Relaxed structures: P-6m2 GaSe(0001) on Pnma YF3(101)

4 cells of GaSe(0001) on 1 of YF3(101), with [10-10] along [010]; the film is strained by +5.0% and +2.5% in the plane and −2.3% along its normal. The learned potential PET-MAD placed the film on the substrate, for up to three pairs of terminations. DFT then relaxed up to 6 Å on each side of the interface, with the rest of the substrate held and the rest of the film rigid, and the same atoms of each slab alone.

The interface (72 F, 32 Ga, 32 Se and 24 Y atoms), relaxed in r2SCAN+rVV10:
160
Lattice="6.835 0 0 0 7.7075 0 0 0 67.2" pbc="T T F"
F 1.708 5.775 7.618
F 1.711 2.042 8.158
F 3.787 0.319 8.382
F 6.468 0.318 8.381
Y 1.709 4.046 8.955
Y 1.708 7.634 9.052
F 3.89 3.416 9.173
F 6.363 3.417 9.173
Y 5.126 1.412 9.727
F 0.333 5.754 9.736
F 3.086 5.755 9.735
Y 5.126 4.994 10.35
F 0.44 1.247 10.568
F 2.978 1.247 10.57
F 5.129 7.212 10.96
F 1.71 3.67 11.144
F 5.128 2.976 11.515
F 1.708 7.031 11.843
F 3.86 5.313 12.181
F 6.392 5.312 12.182
Y 1.708 1.484 12.443
F 3.862 0.91 12.992
F 6.391 0.91 12.991
Y 1.708 5.082 12.957
F 0.431 3.228 13.357
F 2.986 3.228 13.357
Y 5.126 6.762 13.428
Y 5.126 2.603 13.877
F 0.431 6.507 14.201
F 2.986 6.507 14.201
F 5.126 4.795 14.596
F 1.709 1.163 14.747
F 5.126 0.525 15.206
F 1.709 4.601 15.357
F 3.849 2.889 15.752
F 6.404 2.889 15.752
Y 1.709 6.794 16.075
Y 1.709 2.634 16.524
F 3.849 6.168 16.596
F 6.404 6.168 16.596
F 0.431 0.785 16.943
F 2.986 0.785 16.943
Y 5.126 4.319 17.015
Y 5.126 0.159 17.464
F 0.431 4.064 17.787
F 2.986 4.064 17.787
F 5.126 2.352 18.182
F 1.709 6.427 18.333
F 5.126 5.79 18.792
F 1.709 2.158 18.944
F 3.849 0.446 19.338
F 6.404 0.446 19.338
Y 1.709 4.35 19.662
Y 1.709 0.191 20.111
F 3.849 3.725 20.182
F 6.404 3.725 20.182
F 0.431 6.049 20.53
F 2.986 6.049 20.53
Y 5.126 1.875 20.601
Y 5.126 5.423 21.05
F 0.431 1.62 21.374
F 2.986 1.62 21.374
F 5.126 7.616 21.768
F 1.709 3.984 21.919
F 5.126 3.346 22.379
F 1.709 7.422 22.53
F 3.849 5.71 22.924
F 6.404 5.71 22.924
Y 1.709 1.907 23.248
Y 1.711 5.446 23.695
F 3.845 1.297 23.791
F 6.404 1.302 23.792
F 0.443 3.606 24.12
F 2.975 3.604 24.118
Y 5.129 7.139 24.17
Y 5.124 3.019 24.664
F 0.454 6.916 24.914
F 2.981 6.905 24.939
F 5.121 5.19 25.324
F 1.706 1.538 25.605
F 5.118 0.842 25.983
F 1.707 5.012 26.146
F 3.837 3.246 26.515
F 6.41 3.246 26.514
Y 1.702 7.241 26.76
F 6.494 6.512 27.302
Y 1.704 3.104 27.39
F 3.73 6.502 27.395
Y 5.127 4.612 27.947
F 0.47 1.114 27.953
F 2.942 1.127 27.95
Y 5.122 0.491 28.177
F 3.048 4.238 28.684
F 0.36 4.267 28.675
F 5.148 2.539 28.844
F 5.231 6.379 29.392
Se 1.293 2.525 31.396
Se 1.283 6.39 31.371
Se 4.684 0.636 31.492
Se 4.691 4.432 31.477
Ga 0.173 0.603 32.511
Ga 3.525 2.549 32.548
Ga 0.144 4.458 32.487
Ga 3.532 6.372 32.502
Ga 0.141 4.461 34.935
Ga 3.545 6.387 34.944
Ga 0.134 0.604 34.952
Ga 3.542 2.532 34.969
Se 4.698 0.606 36.043
Se 1.28 2.532 36.043
Se 4.698 4.459 36.043
Se 1.28 6.386 36.043
Se 2.429 0.617 39.242
Se 5.847 2.544 39.242
Se 2.429 4.471 39.242
Se 5.847 6.398 39.242
Ga 4.694 0.617 40.339
Ga 1.277 2.544 40.339
Ga 4.694 4.471 40.339
Ga 1.277 6.398 40.339
Ga 4.695 0.613 42.775
Ga 1.277 2.539 42.775
Ga 4.695 4.466 42.775
Ga 1.277 6.393 42.775
Se 2.428 0.613 43.875
Se 5.846 2.54 43.875
Se 2.428 4.467 43.875
Se 5.846 6.394 43.875
Se 4.696 0.608 47.07
Se 1.278 2.535 47.07
Se 4.696 4.462 47.07
Se 1.278 6.389 47.07
Ga 0.128 0.608 48.165
Ga 3.546 2.535 48.165
Ga 0.128 4.461 48.165
Ga 3.546 6.388 48.165
Ga 0.13 0.605 50.599
Ga 3.548 2.531 50.599
Ga 0.13 4.458 50.599
Ga 3.548 6.385 50.599
Se 4.698 0.606 51.697
Se 1.28 2.532 51.697
Se 4.698 4.459 51.697
Se 1.28 6.386 51.697
Se 2.429 0.617 54.896
Se 5.847 2.544 54.896
Se 2.429 4.471 54.896
Se 5.847 6.398 54.896
Ga 4.696 0.617 55.994
Ga 1.278 2.544 55.994
Ga 4.696 4.47 55.994
Ga 1.278 6.397 55.994
Ga 4.694 0.614 58.44
Ga 1.276 2.54 58.44
Ga 4.694 4.467 58.44
Ga 1.276 6.394 58.44
Se 2.428 0.615 59.541
Se 5.846 2.541 59.541
Se 2.428 4.468 59.541
Se 5.846 6.395 59.541

The strained slab of P-6m2 GaSe(0001) alone (32 Ga and 32 Se atoms), relaxed in r2SCAN+rVV10:
64
Lattice="6.835 0 0 0 7.7075 0 0 0 43.2" pbc="T T F"
Se 4.694 0.605 7.529
Se 1.277 2.531 7.529
Se 4.694 4.458 7.529
Se 1.277 6.385 7.529
Ga 0.125 0.604 8.63
Ga 3.542 2.531 8.63
Ga 0.125 4.458 8.63
Ga 3.542 6.385 8.63
Ga 0.127 0.607 11.074
Ga 3.544 2.534 11.074
Ga 0.127 4.46 11.074
Ga 3.544 6.387 11.074
Se 4.695 0.608 12.173
Se 1.277 2.534 12.173
Se 4.695 4.461 12.173
Se 1.277 6.388 12.173
Se 2.426 0.619 15.372
Se 5.844 2.546 15.372
Se 2.426 4.473 15.372
Se 5.844 6.4 15.372
Ga 4.692 0.619 16.469
Ga 1.274 2.546 16.469
Ga 4.692 4.473 16.469
Ga 1.274 6.4 16.469
Ga 4.692 0.615 18.905
Ga 1.274 2.542 18.905
Ga 4.692 4.468 18.905
Ga 1.274 6.395 18.905
Se 2.426 0.615 20.005
Se 5.843 2.542 20.005
Se 2.426 4.469 20.005
Se 5.843 6.396 20.005
Se 4.693 0.61 23.2
Se 1.276 2.537 23.2
Se 4.693 4.464 23.2
Se 1.276 6.391 23.2
Ga 0.126 0.61 24.295
Ga 3.543 2.537 24.295
Ga 0.126 4.463 24.295
Ga 3.543 6.39 24.295
Ga 0.128 0.607 26.729
Ga 3.545 2.533 26.729
Ga 0.128 4.46 26.729
Ga 3.545 6.387 26.729
Se 4.695 0.608 27.827
Se 1.277 2.534 27.827
Se 4.695 4.461 27.827
Se 1.277 6.388 27.827
Se 2.426 0.619 31.026
Se 5.844 2.546 31.026
Se 2.426 4.473 31.026
Se 5.844 6.4 31.026
Ga 4.693 0.619 32.124
Ga 1.275 2.546 32.124
Ga 4.693 4.472 32.124
Ga 1.275 6.399 32.124
Ga 4.691 0.616 34.57
Ga 1.274 2.542 34.57
Ga 4.691 4.469 34.57
Ga 1.274 6.396 34.57
Se 2.426 0.617 35.671
Se 5.843 2.543 35.671
Se 2.426 4.47 35.671
Se 5.843 6.397 35.671

The interface (72 F, 32 Ga, 32 Se and 24 Y atoms), relaxed in r2SCAN+rVV10:
160
Lattice="6.835 0 0 0 7.7075 0 0 0 67.2" pbc="T T F"
F 1.708 5.775 7.615
F 1.711 2.042 8.156
F 3.787 0.319 8.379
F 6.468 0.318 8.378
Y 1.709 4.046 8.952
Y 1.708 7.634 9.049
F 3.89 3.416 9.171
F 6.363 3.417 9.17
Y 5.126 1.412 9.725
F 0.333 5.754 9.733
F 3.086 5.755 9.732
Y 5.126 4.994 10.348
F 0.44 1.247 10.566
F 2.978 1.247 10.567
F 5.129 7.212 10.957
F 1.71 3.67 11.141
F 5.128 2.976 11.512
F 1.708 7.031 11.84
F 3.86 5.313 12.178
F 6.392 5.312 12.18
Y 1.708 1.484 12.44
F 3.862 0.91 12.989
F 6.391 0.91 12.988
Y 1.708 5.082 12.955
F 0.431 3.228 13.354
F 2.986 3.228 13.354
Y 5.126 6.762 13.426
Y 5.126 2.603 13.874
F 0.431 6.507 14.198
F 2.986 6.507 14.198
F 5.126 4.795 14.593
F 1.709 1.163 14.744
F 5.126 0.525 15.203
F 1.709 4.601 15.354
F 3.849 2.889 15.749
F 6.404 2.889 15.749
Y 1.709 6.794 16.073
Y 1.709 2.634 16.521
F 3.849 6.168 16.593
F 6.404 6.168 16.593
F 0.431 0.785 16.941
F 2.986 0.785 16.941
Y 5.126 4.319 17.012
Y 5.126 0.159 17.461
F 0.431 4.064 17.785
F 2.986 4.064 17.785
F 5.126 2.352 18.179
F 1.709 6.427 18.33
F 5.126 5.79 18.789
F 1.709 2.158 18.941
F 3.849 0.446 19.335
F 6.404 0.446 19.335
Y 1.709 4.35 19.659
Y 1.709 0.191 20.108
F 3.849 3.725 20.179
F 6.404 3.725 20.179
F 0.431 6.049 20.527
F 2.986 6.049 20.527
Y 5.126 1.875 20.598
Y 5.126 5.423 21.047
F 0.431 1.62 21.371
F 2.986 1.62 21.371
F 5.126 7.616 21.765
F 1.709 3.984 21.917
F 5.126 3.346 22.376
F 1.709 7.422 22.527
F 3.849 5.71 22.922
F 6.404 5.71 22.922
Y 1.709 1.907 23.245
Y 1.711 5.445 23.696
F 3.845 1.295 23.787
F 6.403 1.3 23.788
F 0.442 3.606 24.115
F 2.975 3.603 24.114
Y 5.129 7.138 24.171
Y 5.124 3.017 24.665
F 0.454 6.914 24.913
F 2.981 6.903 24.939
F 5.12 5.188 25.318
F 1.706 1.536 25.603
F 5.118 0.838 25.984
F 1.708 5.009 26.145
F 3.836 3.247 26.513
F 6.41 3.246 26.513
Y 1.702 7.237 26.761
F 6.494 6.508 27.301
Y 1.704 3.101 27.391
F 3.73 6.498 27.392
F 0.468 1.11 27.948
F 2.943 1.123 27.945
Y 5.126 4.607 27.953
Y 5.122 0.485 28.18
F 3.047 4.234 28.683
F 0.36 4.262 28.675
F 5.148 2.534 28.842
F 5.231 6.373 29.392
Se 1.293 2.519 31.404
Se 1.288 6.383 31.376
Se 4.688 0.632 31.496
Se 4.692 4.424 31.483
Ga 0.176 0.594 32.518
Ga 0.145 4.452 32.495
Ga 3.536 6.366 32.509
Ga 3.526 2.541 32.556
Ga 0.141 4.453 34.943
Ga 0.135 0.597 34.959
Ga 3.542 2.525 34.977
Ga 3.545 6.379 34.952
Se 4.698 0.598 36.049
Se 1.281 2.525 36.049
Se 4.698 4.452 36.049
Se 1.281 6.379 36.049
Se 0.131 0.593 39.244
Se 3.548 2.52 39.244
Se 0.131 4.447 39.244
Se 3.548 6.374 39.244
Ga 2.398 0.593 40.339
Ga 5.816 2.52 40.339
Ga 2.398 4.446 40.339
Ga 5.816 6.373 40.339
Ga 2.4 0.589 42.773
Ga 5.818 2.516 42.773
Ga 2.4 4.443 42.773
Ga 5.818 6.37 42.773
Se 0.133 0.591 43.871
Se 3.55 2.517 43.871
Se 0.133 4.444 43.871
Se 3.55 6.371 43.871
Se 4.699 0.602 47.07
Se 1.282 2.529 47.07
Se 4.699 4.456 47.07
Se 1.282 6.383 47.07
Ga 0.13 0.602 48.167
Ga 3.547 2.529 48.167
Ga 0.13 4.456 48.167
Ga 3.547 6.383 48.167
Ga 0.13 0.598 50.603
Ga 3.547 2.524 50.603
Ga 0.13 4.451 50.603
Ga 3.547 6.378 50.603
Se 4.698 0.598 51.703
Se 1.281 2.525 51.703
Se 4.698 4.452 51.703
Se 1.281 6.379 51.703
Se 0.131 0.593 54.898
Se 3.548 2.52 54.898
Se 0.131 4.447 54.898
Se 3.548 6.374 54.898
Ga 2.398 0.592 55.996
Ga 5.815 2.519 55.996
Ga 2.398 4.446 55.996
Ga 5.815 6.373 55.996
Ga 2.395 0.589 58.441
Ga 5.813 2.516 58.441
Ga 2.395 4.443 58.441
Ga 5.813 6.37 58.441
Se 0.13 0.59 59.542
Se 3.547 2.517 59.542
Se 0.13 4.444 59.542
Se 3.547 6.371 59.542

The strained slab of P-6m2 GaSe(0001) alone (32 Ga and 32 Se atoms), relaxed in r2SCAN+rVV10:
64
Lattice="6.835 0 0 0 7.7075 0 0 0 43.2" pbc="T T F"
Se 4.697 0.593 7.532
Se 1.28 2.521 7.531
Se 4.696 4.447 7.531
Se 1.279 6.374 7.532
Ga 0.128 0.593 8.632
Ga 3.544 2.519 8.633
Ga 0.127 4.446 8.633
Ga 3.545 6.373 8.633
Ga 0.128 0.595 11.078
Ga 3.545 2.522 11.078
Ga 0.128 4.449 11.077
Ga 3.546 6.376 11.078
Se 4.697 0.596 12.176
Se 1.28 2.523 12.176
Se 4.697 4.449 12.176
Se 1.28 6.376 12.176
Se 0.13 0.591 15.371
Se 3.547 2.517 15.371
Se 0.13 4.444 15.371
Se 3.547 6.371 15.371
Ga 2.397 0.59 16.466
Ga 5.814 2.517 16.466
Ga 2.397 4.444 16.466
Ga 5.814 6.371 16.466
Ga 2.399 0.587 18.901
Ga 5.816 2.514 18.901
Ga 2.399 4.441 18.901
Ga 5.816 6.368 18.901
Se 0.131 0.588 19.998
Se 3.549 2.515 19.998
Se 0.131 4.442 19.998
Se 3.549 6.369 19.998
Se 4.698 0.6 23.197
Se 1.28 2.527 23.197
Se 4.698 4.453 23.197
Se 1.28 6.38 23.197
Ga 0.128 0.6 24.294
Ga 3.546 2.527 24.294
Ga 0.128 4.454 24.294
Ga 3.546 6.38 24.294
Ga 0.128 0.595 26.73
Ga 3.546 2.522 26.73
Ga 0.128 4.449 26.73
Ga 3.546 6.376 26.73
Se 4.697 0.596 27.83
Se 1.28 2.523 27.83
Se 4.697 4.449 27.83
Se 1.28 6.376 27.83
Se 0.13 0.591 31.025
Se 3.547 2.517 31.025
Se 0.13 4.444 31.025
Se 3.547 6.371 31.025
Ga 2.396 0.59 32.123
Ga 5.814 2.517 32.123
Ga 2.396 4.444 32.123
Ga 5.814 6.371 32.123
Ga 2.394 0.587 34.568
Ga 5.811 2.514 34.568
Ga 2.394 4.441 34.568
Ga 5.811 6.367 34.568
Se 0.128 0.588 35.669
Se 3.546 2.515 35.669
Se 0.128 4.441 35.669
Se 3.546 6.368 35.669
